Relaxed surfaces of ZrO2 (P42/nmc)

Miller indices refer to the conventional cell with roughly a = 3.6 Å, c = 5.2 Å. A slab's termination, or an adsorbate's site, needn't be the most stable one. Unless it was free, the lattice is the bulk crystal's, which may come from another functional.

A (201) slab (28 O and 14 Zr atoms), relaxed in r2SCAN with the first 16 atoms held:
42
Lattice="3.6013 0 0 0 11.0591 0 0 0 26.7364" pbc="T T F"
Zr 2.701 10.829 11.24
O 2.701 6.272 11.575
O 0.9 1.269 11.756
Zr 0.9 7.771 12.091
O 2.701 8.744 12.426
O 0.9 3.74 12.608
Zr 2.701 4.713 12.943
O 2.701 0.156 13.278
O 0.9 6.212 13.459
Zr 0.9 1.655 13.794
O 2.701 2.628 14.129
O 0.9 8.683 14.31
Zr 2.701 9.656 14.645
O 2.701 5.099 14.98
O 0.9 0.096 15.161
Zr 0.9 6.598 15.496
O 0.9 10.613 7.397
Zr 2.701 0.668 8.02
O 0.9 2.01 8.203
O 2.701 7.623 8.217
Zr 0.9 8.864 8.725
O 0.9 4.933 9.105
O 2.701 10.001 9.124
Zr 2.701 5.918 9.552
O 2.701 1.346 9.896
Zr 0.9 2.839 10.149
O 0.9 7.329 10.087
O 2.701 3.799 10.584
O 0.9 9.806 10.851
O 2.701 7.621 15.886
O 0.9 2.569 16.153
Zr 2.701 3.529 16.587
O 2.701 10.098 16.649
O 0.9 5.022 16.841
Zr 0.9 0.45 17.184
O 2.701 1.435 17.631
O 0.9 7.426 17.613
Zr 2.701 8.563 18.011
O 2.701 4.358 18.533
O 0.9 9.804 18.519
Zr 0.9 5.7 18.716
O 2.701 6.814 19.339
